Relaxed point defects in K5Hf4Cu3O12 (P-62m)

Each is one defect in a periodic cell, named by the atoms that it adds and removes. Nearby atoms may have rearranged, and its site needn't be the most stable one. Unless it was free, the lattice is the bulk crystal's, which may come from another functional.

One O vacancy (Cu9Hf12K15O35, charge +2), loosely relaxed in r2SCAN:
71
Lattice="8.6871 5.0155 0 0 10.031 0 0 0 12.1499" pbc="T T T"
K 1.769 10.033 0.078
O 1.151 2.074 1.846
O 4.053 3.092 1.842
O 4.052 6.938 1.838
O 1.154 7.957 1.844
O 0.6 5.018 1.889
O 6.462 5.016 1.916
O 6.907 8.081 1.904
O 6.908 11.984 1.901
O 3.226 10.032 2.565
Hf 2.884 1.936 2.939
Hf 2.885 8.098 2.935
Hf 5.832 3.373 3.005
Hf 5.832 6.658 2.999
Hf 8.655 8.38 2.964
Hf 8.653 11.685 2.962
K 5.796 10.032 4.045
O 5.456 5.016 4.225
O 7.401 7.226 4.211
O 4.454 7.752 4.229
K 0.176 10.033 4.163
O 8.419 10.034 4.23
O 4.453 12.305 4.231
O 7.402 12.837 4.212
O 1.56 2.689 4.274
O 1.561 7.352 4.272
K 2.838 5.019 4.486
Cu 5.562 5.025 6.047
Cu 7.361 7.313 6.036
Cu 7.366 12.747 6.036
Cu 1.539 2.629 6.104
Cu 1.548 7.438 6.099
Cu 4.445 7.806 6.051
Cu 8.442 10.034 6.055
Cu 4.422 12.226 6.053
Cu 3.132 9.956 6.21
O 1.582 2.725 7.911
O 5.482 5.017 7.856
O 1.582 7.319 7.906
O 7.364 7.299 7.858
O 4.461 7.802 7.871
O 8.433 10.034 7.871
O 4.462 12.254 7.872
O 7.363 12.763 7.856
O 2.561 10.036 7.969
K 2.867 5.021 8.147
K 8.668 5.017 8.053
K 5.831 10.031 8.161
Hf 5.787 3.345 9.097
Hf 5.788 6.687 9.101
Hf 8.678 8.357 9.126
Hf 8.678 11.71 9.124
Hf 2.877 1.666 9.179
Hf 2.879 8.371 9.182
O 4.041 3.056 10.217
O 0.616 5.018 10.211
O 6.421 5.016 10.187
O 4.041 6.981 10.221
O 6.917 8.059 10.215
O 6.918 12.005 10.216
O 1.127 1.978 10.259
O 1.13 8.057 10.255
O 3.513 10.033 10.31
K 2.025 3.559 12.071
K 4.683 5.016 12.105
K 2.026 6.474 12.069
K 7.825 6.53 12.106
K 4.983 8.497 12.076
K 7.56 10.033 12.107
K 4.982 11.572 12.074
K 7.826 13.536 12.105

One O vacancy (Cu9Hf12K15O35, charge +1, atomic moments summing to 0.6 μB), loosely relaxed in r2SCAN:
71
Lattice="8.6871 5.0155 0 0 10.031 0 0 0 12.1499" pbc="T T T"
K 1.773 10.033 0.08
O 1.16 2.029 1.876
O 4.026 3.072 1.876
O 0.599 5.017 1.877
O 6.433 5.017 1.896
O 4.024 6.96 1.874
O 1.163 8.003 1.877
O 6.914 8.066 1.897
O 6.915 11.998 1.894
O 3.366 10.032 2.348
Hf 2.904 1.862 2.989
Hf 5.829 3.368 3.006
Hf 5.828 6.664 3.005
Hf 2.905 8.171 2.991
Hf 8.67 8.375 2.97
Hf 8.67 11.688 2.969
K 0.11 10.03 4.135
K 5.782 10.031 4.133
O 5.53 5.015 4.247
O 7.403 7.247 4.214
O 4.483 7.721 4.243
O 8.405 10.032 4.221
O 4.482 12.337 4.242
O 7.402 12.812 4.215
O 1.572 2.747 4.256
O 1.574 7.281 4.255
K 2.9 5.015 4.422
Cu 7.368 7.32 6.043
Cu 2.817 10.002 6.037
Cu 8.45 10.033 6.049
Cu 7.368 12.741 6.043
Cu 1.571 2.612 6.084
Cu 5.607 5.021 6.074
Cu 1.581 7.43 6.083
Cu 4.4 7.782 6.074
Cu 4.398 12.276 6.072
O 1.58 2.72 7.902
O 5.498 5.017 7.887
O 1.583 7.311 7.902
O 7.365 7.297 7.87
O 4.464 7.781 7.898
O 2.612 10.031 7.935
O 8.429 10.033 7.872
O 4.465 12.281 7.897
O 7.365 12.766 7.868
K -0.001 0.001 8.015
K 5.807 10.032 8.046
K 2.875 5.016 8.103
Hf 5.787 3.344 9.122
Hf 5.786 6.689 9.124
Hf 8.683 8.355 9.124
Hf 8.682 11.711 9.123
Hf 2.885 8.376 9.161
Hf 2.883 11.688 9.159
O 4.04 3.047 10.24
O 0.615 5.018 10.217
O 6.413 5.017 10.221
O 4.041 6.988 10.245
O 6.924 8.064 10.227
O 6.923 12.001 10.228
O 1.127 1.974 10.253
O 1.127 8.061 10.251
O 3.513 10.033 10.304
K 2.021 3.54 12.096
K 4.653 5.017 12.122
K 2.021 6.494 12.096
K 7.828 6.523 12.115
K 4.95 8.511 12.114
K 7.539 10.033 12.111
K 4.95 11.558 12.111
K 7.828 13.543 12.115

One Cu vacancy (Cu8Hf12K15O36, charge -1), loosely relaxed in r2SCAN:
71
Lattice="8.6871 5.0155 0 0 10.031 0 0 0 12.1499" pbc="T T T"
K 2.047 3.499 0.001
K 4.641 5.016 0
K 2.045 6.537 0.002
K 7.831 6.516 -0.001
K 4.926 8.524 0
K 1.761 10.033 -0.001
K 7.529 10.032 0.002
K 4.926 11.539 0.001
O 1.139 1.967 1.904
O 4.055 3.054 1.895
O 0.626 5.018 1.899
O 6.419 5.018 1.895
O 4.054 6.979 1.894
O 1.139 8.067 1.908
O 6.94 8.056 1.892
O 3.572 10.032 1.86
O 6.942 12.01 1.888
Hf 0.006 3.342 3.002
Hf 5.787 3.343 2.987
Hf 0.005 6.692 3.002
Hf 5.786 6.691 2.987
Hf 2.886 8.406 3.037
Hf 2.885 11.659 3.036
K 2.913 5.015 4.062
O 5.526 5.017 4.242
O 7.371 7.299 4.247
O 4.476 7.756 4.249
O 2.549 10.032 4.159
K 5.768 10.032 4.168
O 8.392 10.032 4.24
O 4.477 12.308 4.249
O 7.369 12.761 4.246
O 1.579 2.772 4.251
O 1.58 7.258 4.251
K 0.011 10.03 4.294
Cu 1.535 2.801 6.075
Cu 5.558 5.02 6.075
Cu 1.538 7.23 6.076
Cu 7.321 7.374 6.076
Cu 4.485 7.651 6.075
Cu 8.462 10.036 6.076
Cu 4.487 12.421 6.075
Cu 7.319 12.684 6.075
O 1.577 2.773 7.9
O 5.525 5.016 7.909
O 1.579 7.255 7.9
O 7.369 7.298 7.904
O 4.474 7.755 7.902
K 0.009 10.03 7.862
O 8.39 10.031 7.911
O 4.475 12.306 7.902
O 7.367 12.759 7.904
O 2.546 10.031 7.987
K 5.768 10.031 7.982
K 2.912 5.014 8.088
Hf 0.003 3.341 9.149
Hf 0.002 6.69 9.149
Hf 2.882 8.408 9.111
Hf 2.881 11.654 9.112
Hf 5.786 3.342 9.164
Hf 5.784 6.689 9.164
O 1.139 1.969 10.247
O 1.139 8.064 10.243
O 4.052 3.05 10.253
O 0.624 5.016 10.252
O 6.417 5.016 10.255
O 4.05 6.98 10.255
O 6.937 8.055 10.258
O 3.572 10.031 10.29
O 6.938 12.008 10.262
K 7.832 13.551 12.149

One Hf vacancy (Cu9Hf11K15O36, charge -4), loosely relaxed in r2SCAN:
71
Lattice="8.6871 5.0155 0 0 10.031 0 0 0 12.1499" pbc="T T T"
K 4.632 5.014 0.082
K 4.929 11.54 0.082
K 7.816 13.55 0.082
K 1.924 3.602 0.302
K 7.945 6.569 0.301
K 7.505 9.903 0.305
O 1.484 1.654 1.745
O 0.728 5.484 1.747
O 6.478 7.927 1.746
O 3.845 6.853 1.908
O 1.116 8.293 1.908
O 3.732 9.939 1.907
O 4.062 3.082 1.955
O 6.429 4.982 1.954
O 6.889 12.012 1.953
Hf 5.696 6.665 3.011
Hf 0.024 6.792 3.012
Hf 2.898 8.365 2.967
Hf 2.967 11.635 3.008
Hf 5.795 3.348 3.113
K 0.086 0.395 3.707
K 2.516 4.894 3.711
K 6.095 9.769 3.71
O 5.112 4.923 4.242
O 1.652 7.329 4.232
O 4.417 7.801 4.233
O 2.628 9.961 4.232
O 4.769 12.002 4.24
O 7.496 13.181 4.245
O 1.901 2.539 4.394
O 7.042 7.122 4.392
O 8.44 10.413 4.394
Cu 5.452 5.016 6.036
Cu 1.578 7.34 6.043
Cu 4.443 7.729 6.043
Cu 2.672 10.022 6.043
Cu 4.527 12.251 6.035
Cu 7.402 12.84 6.037
Cu 1.66 2.618 6.14
Cu 7.229 7.287 6.138
Cu 8.492 10.168 6.139
K 2.894 5.002 7.794
K 8.675 5.027 7.794
K 5.807 10.039 7.793
O 5.531 5.024 7.905
O 1.584 7.258 7.898
O 4.507 7.775 7.898
O 2.597 10.051 7.898
O 4.47 12.312 7.904
O 7.374 12.761 7.905
O 1.565 2.752 7.983
O 7.392 7.301 7.982
O 8.418 10.015 7.983
Hf 5.792 3.345 9.147
Hf 2.896 8.361 9.093
Hf 2.9 1.689 9.184
Hf 5.801 6.68 9.185
Hf 8.673 11.702 9.185
Hf 0.001 3.346 9.259
O 4.002 6.96 10.205
O 1.129 8.106 10.203
O 3.554 10.02 10.204
O 1.185 2.008 10.339
O 4.055 3.039 10.268
O 0.564 5.043 10.339
O 6.398 5.005 10.268
O 6.935 8.007 10.335
O 6.926 12.023 10.272
K 2.029 6.653 12.14
K 4.813 8.466 12.139
K 1.849 9.973 12.145

One Hf vacancy (Cu9Hf11K15O36, charge -3, atomic moments summing to 1 μB), loosely relaxed in r2SCAN:
71
Lattice="8.6871 5.0155 0 0 10.031 0 0 0 12.1499" pbc="T T T"
K 4.623 5.004 0.071
K 4.934 11.537 0.073
K 7.814 13.561 0.069
K 1.92 3.596 0.3
K 7.946 6.571 0.298
K 7.507 9.902 0.298
O 1.484 1.648 1.751
O 0.724 5.476 1.761
O 6.482 7.928 1.758
O 3.85 6.854 1.913
O 1.115 8.288 1.918
O 3.729 9.942 1.917
O 4.066 3.074 1.957
O 6.418 4.982 1.955
O 6.899 12.018 1.953
Hf 5.683 6.664 2.994
Hf 0.032 6.801 2.997
Hf 2.901 8.368 2.964
Hf 2.967 11.635 3.005
Hf 5.795 13.373 3.101
K 0.073 0.408 3.697
K 2.526 4.882 3.696
K 6.105 9.775 3.701
O 1.653 7.327 4.242
O 4.414 7.799 4.237
O 2.619 9.956 4.238
O 4.767 12.008 4.248
O 7.497 13.164 4.248
O 5.137 4.927 4.253
O 1.895 2.533 4.403
O 7.03 7.154 4.402
O 8.478 10.398 4.405
Cu 5.485 5.009 6.035
Cu 1.579 7.327 6.041
Cu 4.441 7.729 6.04
Cu 2.655 10.031 6.04
Cu 4.514 12.259 6.032
Cu 7.397 12.84 6.035
Cu 1.677 2.601 6.142
Cu 7.159 7.286 6.142
Cu 8.535 10.224 6.144
K 5.803 10.043 7.846
K 2.905 4.993 7.853
O 5.549 5.025 7.892
K 8.669 5.032 7.86
O 1.583 7.26 7.886
O 4.5 7.766 7.887
O 2.599 10.047 7.886
O 4.463 12.32 7.892
O 7.373 12.754 7.894
O 1.559 2.748 7.975
O 7.379 7.314 7.97
O 8.427 10.019 7.97
Hf 2.899 8.362 9.099
Hf 5.792 13.373 9.146
Hf 2.895 1.691 9.183
Hf 5.799 6.682 9.191
Hf 8.67 11.702 9.19
Hf 0.002 3.345 9.257
O 4.001 6.96 10.2
O 1.13 8.101 10.192
O 3.552 10.021 10.193
O 1.18 2.004 10.331
O 4.055 3.037 10.258
O 0.563 5.04 10.327
O 6.392 5.003 10.258
O 6.935 8.007 10.326
O 6.924 12.023 10.263
K 2.025 6.646 12.14
K 4.817 8.468 12.139
K 1.849 9.97 12.142

One interstitial O atom (Cu9Hf12K15O37, charge -2), loosely relaxed in r2SCAN:
73
Lattice="8.6871 5.0155 0 0 10.031 0 0 0 12.1499" pbc="T T T"
K 4.733 5.023 0.014
K 4.994 8.515 0.045
K 7.561 10.037 0.033
K 4.996 11.556 0.044
K 7.921 6.519 0.09
K 1.859 10.042 0.072
K 7.922 13.557 0.096
O 1.2 2.333 1.76
O 1.195 7.712 1.763
O 4.049 3.052 1.861
O 0.561 5.021 1.912
O 6.392 5.021 1.908
O 4.046 6.986 1.863
O 6.931 8.05 1.899
O 3.907 10.036 1.912
O 6.928 12.02 1.9
O 1.496 10.039 2.608
Hf 0.005 3.348 2.994
Hf 5.749 3.339 3
Hf 0.003 6.692 2.995
Hf 5.749 6.703 2.999
Hf 2.793 8.51 2.964
Hf 2.796 11.569 2.965
K 2.85 5.023 3.926
K 5.77 10.036 3.984
O 5.481 5.022 4.25
O 4.433 7.702 4.239
O 4.434 12.372 4.239
O 1.53 2.653 4.28
O 7.339 7.307 4.268
O 1.529 7.39 4.281
O 8.473 10.035 4.292
O 7.332 12.753 4.274
O 3.081 10.037 4.441
K 8.682 5.013 4.56
Cu 1.583 2.674 6.1
Cu 5.559 5.027 6.07
Cu 1.587 7.365 6.101
Cu 7.331 7.387 6.09
Cu 4.461 7.709 6.058
Cu 8.515 10.038 6.107
Cu 4.465 12.369 6.059
Cu 7.326 12.679 6.095
Cu 2.88 10.039 6.197
O 1.641 2.754 7.937
K 2.945 5.02 7.884
O 5.569 5.023 7.913
O 1.643 7.286 7.938
O 7.426 7.309 7.923
O 4.527 7.768 7.911
K 5.841 10.038 7.895
O 8.46 10.039 7.942
O 4.529 12.307 7.913
O 7.425 12.764 7.927
K 0.032 10.037 8.036
O 2.62 10.038 7.997
Hf 0.056 3.347 9.178
Hf 0.056 6.698 9.18
Hf 5.847 6.695 9.161
Hf 2.958 8.363 9.184
Hf 2.958 11.712 9.184
Hf 5.849 13.381 9.163
O 6.491 5.023 10.238
O 1.203 1.977 10.272
O 4.105 3.062 10.255
O 0.661 5.023 10.264
O 4.103 6.981 10.257
O 6.995 8.047 10.273
O 1.204 8.069 10.271
O 3.61 10.038 10.267
O 6.997 12.03 10.279
K 2.144 3.595 12.103
K 2.141 6.452 12.106

One interstitial O atom (Cu9Hf12K15O37, charge -1, atomic moments summing to 0.9 μB), loosely relaxed in r2SCAN:
73
Lattice="8.6871 5.0155 0 0 10.031 0 0 0 12.1499" pbc="T T T"
K 4.723 5.023 0.01
K 7.892 6.53 0.035
K 4.983 8.521 0.037
K 7.567 10.037 0.017
K 4.984 11.554 0.038
K 7.89 13.547 0.032
K 1.822 10.041 0.125
O 1.225 2.233 1.759
O 1.221 7.818 1.762
O 4.067 3.063 1.88
O 0.612 5.025 1.892
O 6.418 5.023 1.903
O 4.064 6.98 1.881
O 6.955 8.051 1.887
O 3.82 10.037 1.921
O 6.955 12.028 1.885
O 1.509 10.04 2.937
Hf 0.035 3.343 2.973
Hf 5.794 3.346 2.996
Hf 0.033 6.702 2.974
Hf 5.794 6.699 2.994
Hf 2.861 8.438 2.978
Hf 2.862 11.641 2.978
K 2.888 5.025 3.976
K 5.814 10.038 3.977
O 4.468 7.732 4.233
O 8.477 10.038 4.238
O 4.469 12.344 4.234
O 1.576 2.698 4.258
O 5.522 5.023 4.252
O 1.573 7.35 4.261
O 7.372 7.321 4.253
O 7.366 12.747 4.255
O 3.045 10.039 4.44
K 8.597 5.017 4.778
Cu 1.584 2.701 6.08
Cu 5.545 5.03 6.071
Cu 1.588 7.339 6.082
Cu 7.338 7.416 6.075
Cu 4.474 7.728 6.054
Cu 8.509 10.039 6.054
Cu 4.475 12.345 6.055
Cu 7.336 12.65 6.077
Cu 2.876 10.036 6.195
O 1.625 2.74 7.914
K 2.922 5.017 7.931
O 5.538 5.021 7.902
O 1.628 7.293 7.917
O 7.408 7.301 7.901
O 4.509 7.776 7.899
O 8.459 10.036 7.892
O 4.51 12.295 7.899
O 7.406 12.766 7.902
O 2.615 10.035 7.984
K 5.84 10.037 7.963
K 0.02 10.034 8.155
Hf 0.038 3.35 9.146
Hf 0.036 6.69 9.148
Hf 5.827 6.696 9.142
Hf 5.828 13.375 9.141
Hf 2.937 8.359 9.184
Hf 2.936 11.712 9.183
O 4.088 3.055 10.249
O 0.649 5.021 10.236
O 6.475 5.021 10.222
O 6.974 8.058 10.247
O 1.177 1.981 10.259
O 4.087 6.985 10.251
O 1.176 8.062 10.257
O 3.557 10.036 10.285
O 6.972 12.014 10.251
K 2.126 3.585 12.1
K 2.124 6.461 12.104

One interstitial K atom (Cu9Hf12K16O36, charge +1), loosely relaxed in r2SCAN:
73
Lattice="8.6871 5.0155 0 0 10.031 0 0 0 12.1499" pbc="T T T"
O 1.162 2.009 1.816
O 4.038 3.044 1.847
O 0.618 5.017 1.847
O 6.372 5.018 1.819
O 4.039 6.993 1.844
O 1.161 8.027 1.819
O 6.935 8.056 1.862
O 3.51 10.033 1.861
O 6.935 12.009 1.858
K 0.003 0.002 3.022
Hf 2.907 1.684 2.954
Hf 5.782 3.342 2.953
Hf 0.007 3.357 2.954
Hf 0.006 6.678 2.952
Hf 5.779 6.692 2.953
Hf 2.907 8.351 2.953
K 2.897 5.016 4.001
K 5.793 10.035 4.019
O 1.6 2.768 4.189
O 5.49 5.017 4.189
O 7.431 7.196 4.187
O 1.602 7.263 4.189
O 4.497 7.788 4.193
O 2.521 10.033 4.188
O 8.387 10.033 4.191
O 4.497 12.281 4.192
O 7.43 12.866 4.189
K 8.685 15.043 5.835
Cu 1.602 2.773 6.02
Cu 5.48 5.017 6.02
Cu 1.606 7.254 6.02
Cu 7.283 7.459 6.014
Cu 4.471 7.745 6.021
Cu 2.819 10.037 6.014
Cu 8.439 10.036 6.02
Cu 4.472 12.327 6.021
Cu 7.275 12.602 6.014
O 1.593 2.759 7.844
O 5.495 5.017 7.845
O 7.405 7.237 7.837
O 1.597 7.266 7.845
O 4.491 7.78 7.843
O 2.564 10.033 7.837
O 8.394 10.032 7.843
O 4.491 12.285 7.844
O 7.404 12.824 7.836
K 2.895 5.013 8.005
K 5.793 10.033 7.999
K 0 0.001 8.734
Hf 2.904 1.68 9.074
Hf 5.782 3.341 9.074
Hf 0.002 3.356 9.073
Hf 0.001 6.677 9.074
Hf 5.78 6.693 9.073
Hf 2.905 8.353 9.073
O 1.138 1.972 10.187
O 4.034 3.047 10.173
O 0.621 5.017 10.174
O 6.412 5.018 10.184
O 4.033 6.987 10.175
O 1.138 8.062 10.183
O 6.93 8.06 10.163
O 3.515 10.032 10.163
O 6.929 12.003 10.165
K 2.035 3.524 12.07
K 4.623 5.017 12.072
K 2.033 6.513 12.072
K 7.8 6.556 12.07
K 4.922 8.525 12.078
K 1.778 10.033 12.069
K 7.536 10.033 12.08
K 4.92 11.543 12.079
K 7.799 13.509 12.068

One interstitial Cu atom (Cu10Hf12K15O36, charge +1), loosely relaxed in r2SCAN:
73
Lattice="8.6871 5.0155 0 0 10.031 0 0 0 12.1499" pbc="T T T"
K 2.005 3.479 0.02
K 2.004 6.555 0.021
O 1.038 1.826 1.916
O 4.015 3.038 1.909
O 0.613 5.016 1.938
O 6.392 5.015 1.875
O 4.014 6.994 1.905
O 6.933 8.049 1.904
O 1.038 8.208 1.921
O 3.512 10.033 1.896
O 6.931 12.012 1.903
Cu 0.697 10.033 2.157
Hf 5.8 3.357 2.993
Hf 5.8 6.675 2.992
Hf 2.943 8.37 3.036
Hf 8.635 8.366 3.043
Hf 2.941 11.693 3.035
Hf 8.634 11.697 3.043
K 2.905 5.012 4.087
O 1.583 2.745 4.193
O 1.588 7.279 4.192
O 4.495 7.762 4.239
K 5.773 10.031 4.233
O 4.495 12.299 4.24
O 5.535 5.016 4.251
O 7.356 7.295 4.277
O 2.673 10.031 4.282
O 8.359 10.032 4.265
O 7.356 12.769 4.277
K 8.639 5.016 4.89
Cu 1.579 2.725 6.033
Cu 1.586 7.301 6.032
Cu 5.551 5.02 6.083
Cu 7.317 7.399 6.113
Cu 4.494 7.702 6.064
Cu 2.744 10.033 6.104
Cu 8.456 10.035 6.095
Cu 4.495 12.36 6.066
Cu 7.314 12.664 6.112
O 1.609 2.752 7.864
O 5.542 5.016 7.907
O 1.613 7.273 7.864
O 7.409 7.281 7.923
O 4.518 7.749 7.883
O 2.609 10.03 7.904
O 8.442 10.031 7.915
O 4.518 12.311 7.885
O 7.406 12.777 7.922
K 2.922 5.013 8.022
K 5.819 10.031 8.102
K 0.012 10.029 8.238
Hf 0.035 3.349 9.144
Hf 0.035 6.682 9.144
Hf 5.813 6.69 9.15
Hf 2.942 8.34 9.1
Hf 2.939 11.72 9.101
Hf 5.815 13.372 9.15
O 1.177 1.959 10.221
O 4.055 3.048 10.238
O 6.436 5.017 10.246
O 4.054 6.983 10.241
O 1.178 8.072 10.217
O 6.958 8.071 10.24
O 3.628 10.03 10.157
O 6.959 11.992 10.243
O 0.655 5.016 10.257
K 1.863 10.031 11.886
K 4.608 5.017 12.122
K 7.788 6.528 12.102
K 4.941 8.522 12.142
K 7.545 10.032 12.143
K 4.941 11.543 12.141
K 7.788 13.536 12.102

O in place of one K atom (Cu9Hf12K14O37, charge -1), loosely relaxed in r2SCAN:
72
Lattice="8.6871 5.0155 0 0 10.031 0 0 0 12.1499" pbc="T T T"
K 1.996 3.462 0.023
K 4.624 5.013 0.023
K 8.014 6.461 0.013
K 1.995 6.565 0.025
K 4.826 8.536 0.033
K 7.451 10.034 0.012
K 4.819 11.518 0.03
K 8.021 13.608 0.017
O 4.001 3.057 1.928
O 0.569 5.014 1.92
O 6.394 5.015 1.927
O 3.999 6.969 1.927
O 6.906 8.038 1.913
O 6.909 12.022 1.91
O 1.106 1.994 1.963
O 1.108 8.034 1.966
O 3.549 10.028 1.995
Hf 2.856 1.663 3.011
Hf 5.764 3.347 3.01
Hf 5.762 6.68 3.012
Hf 2.857 8.363 3.011
Hf 8.657 8.357 3.029
Hf 8.657 11.702 3.03
K 2.875 5.012 4.107
K 8.639 5.011 4.129
K 5.746 10.029 4.095
O 1.551 2.75 4.293
O 5.498 5.012 4.281
O 1.555 7.272 4.294
O 7.337 7.287 4.276
O 4.446 7.752 4.268
O 2.554 10.028 4.282
O 8.375 10.029 4.275
O 4.447 12.304 4.265
O 7.333 12.765 4.278
Cu 1.544 2.72 6.115
Cu 5.551 5.011 6.117
Cu 1.55 7.31 6.116
Cu 7.315 7.319 6.108
Cu 4.408 7.671 6.096
Cu 2.613 10.029 6.113
Cu 8.455 10.031 6.098
Cu 4.413 12.391 6.094
Cu 7.306 12.734 6.11
K 5.761 10.029 7.804
O 1.579 2.761 7.936
O 5.513 5.013 7.946
O 1.579 7.271 7.939
O 7.333 7.292 7.932
O 4.431 7.715 7.92
O 8.393 10.031 7.918
O 4.434 12.34 7.919
O 7.33 12.761 7.934
K 2.888 5.016 8.049
O 2.558 10.03 7.961
K 8.629 5.012 8.11
Hf 2.841 1.681 9.179
Hf 5.758 3.33 9.197
Hf 5.757 6.696 9.196
Hf 2.843 8.348 9.185
Hf 8.637 8.366 9.182
Hf 8.639 11.693 9.183
O 4.291 10.019 9.944
O 1.085 2.032 10.23
O 1.086 7.998 10.234
O 3.984 3.045 10.277
O 0.557 5.015 10.285
O 6.374 5.015 10.273
O 3.981 6.977 10.278
O 6.911 8.028 10.295
O 6.916 12.04 10.304
O 2.919 10.036 10.6

O in place of one K atom (Cu9Hf12K14O37, charge -3), loosely relaxed in r2SCAN:
72
Lattice="8.6871 5.0155 0 0 10.031 0 0 0 12.1499" pbc="T T T"
K 1.979 3.313 0.035
K 1.974 6.414 0.033
K 8.048 6.486 0.009
K 4.018 8.842 0.091
K 7.334 9.894 0.068
K 8.141 13.649 0.054
O 2.749 11.06 0.724
O 6.985 12.041 1.839
O 4.041 3.171 1.892
O 0.556 4.964 1.9
O 6.436 5.003 1.862
O 3.992 6.849 1.913
O 6.878 8.014 1.9
O 1.212 7.95 1.959
O 0.819 1.863 2.099
O 4.06 9.746 2.439
Hf 2.871 11.489 2.597
Hf 5.767 6.656 2.909
Hf 8.686 11.656 2.999
Hf 5.765 13.314 2.964
Hf 2.92 8.271 3.128
Hf 8.632 8.331 3.072
K 2.963 4.919 3.911
K 8.532 5.037 3.906
O 2.314 9.98 4.148
O 4.505 12.192 4.142
O 1.607 2.801 4.205
O 5.582 4.955 4.213
O 7.388 12.74 4.226
O 1.574 7.128 4.308
O 7.268 7.314 4.294
O 4.438 7.547 4.318
K 5.762 9.925 4.32
O 8.363 10.052 4.296
Cu 1.601 2.774 6.006
Cu 5.611 5.01 6.036
Cu 2.48 10.073 5.955
Cu 4.423 12.318 5.957
Cu 7.38 12.718 6.043
Cu 1.524 7.234 6.109
Cu 7.292 7.342 6.107
Cu 4.448 7.573 6.119
Cu 8.462 10.077 6.111
O 1.58 2.815 7.838
O 2.519 10.044 7.8
O 4.482 12.328 7.809
O 5.552 5.054 7.883
O 1.581 7.266 7.923
O 7.351 7.317 7.928
O 4.484 7.758 7.926
O 8.393 10.067 7.936
O 7.388 12.774 7.881
K 2.932 5.026 7.976
K 8.635 5.047 7.987
K 5.769 10.044 7.995
Hf 2.887 1.685 9.078
Hf 5.793 3.371 9.098
Hf 2.895 8.392 9.11
Hf 8.684 8.377 9.137
Hf 0.003 6.701 9.191
Hf 5.788 6.718 9.224
O 3.69 10.067 9.977
O 1.121 1.972 10.109
O 4.015 3.118 10.131
O 6.422 5.023 10.226
O 1.189 8.043 10.243
O 0.567 5.021 10.291
O 4.013 6.999 10.252
O 6.948 8.053 10.265
O 6.954 12.087 10.251
K 4.654 5.033 12.145
K 5.002 11.693 12.076

O in place of one K atom (Cu9Hf12K14O37, charge -2, atomic moments summing to 0.9 μB), loosely relaxed in r2SCAN:
72
Lattice="8.6871 5.0155 0 0 10.031 0 0 0 12.1499" pbc="T T T"
K 8.05 6.454 0.012
K 4.792 8.568 0
K 7.443 10.029 0.028
K 4.794 11.492 0.009
K 8.053 13.609 -0.001
O 2.524 10.035 1.491
O 3.995 3.061 1.849
O 3.993 6.977 1.848
O 1.077 2.124 1.895
O 0.556 5.022 1.884
O 6.387 5.023 1.887
O 1.077 7.92 1.891
O 6.929 8.011 1.859
O 6.929 12.065 1.851
O 4.362 10.032 2.342
Hf 2.861 8.455 2.874
Hf 2.859 11.615 2.871
Hf 5.746 3.326 2.953
Hf 5.744 6.718 2.955
Hf 8.655 8.373 2.997
Hf 8.654 11.703 2.995
K 8.619 5.023 3.926
K 2.859 5.021 3.976
O 1.579 2.72 4.215
O 5.483 5.021 4.201
O 1.578 7.321 4.216
O 7.325 7.297 4.233
O 4.43 7.746 4.208
O 2.5 10.036 4.206
O 4.433 12.322 4.205
O 7.324 12.775 4.23
O 8.439 10.038 4.275
K 5.795 10.033 4.412
Cu 1.558 2.695 6.032
Cu 5.537 5.016 6.024
Cu 1.56 7.329 6.035
Cu 4.393 7.676 6.028
Cu 2.585 10.031 6.025
Cu 4.392 12.381 6.026
Cu 7.317 12.741 6.047
Cu 7.321 7.313 6.051
Cu 8.499 10.029 6.087
O 1.557 2.743 7.864
O 5.505 5.007 7.868
O 1.561 7.262 7.866
O 7.346 7.283 7.884
O 4.451 7.74 7.869
O 2.549 10.022 7.86
O 8.383 10.021 7.905
O 4.449 12.301 7.867
O 7.342 12.756 7.879
K 2.882 5.003 7.95
K 8.639 5.007 7.971
K 5.753 10.024 8.024
Hf 5.768 3.335 9.138
Hf 5.768 6.677 9.141
Hf 8.666 8.345 9.139
Hf 2.871 8.361 9.128
Hf 2.868 11.681 9.13
Hf 8.664 11.698 9.136
O 3.583 10.022 10.131
O 1.128 1.988 10.19
O 4.011 3.046 10.217
O 0.573 5.008 10.247
O 6.4 5.006 10.212
O 4.01 6.965 10.219
O 1.127 8.028 10.182
O 6.913 8.029 10.243
O 6.913 12.017 10.245
K 2.01 3.478 12.128
K 4.653 5.015 12.139
K 2.009 6.551 12.132
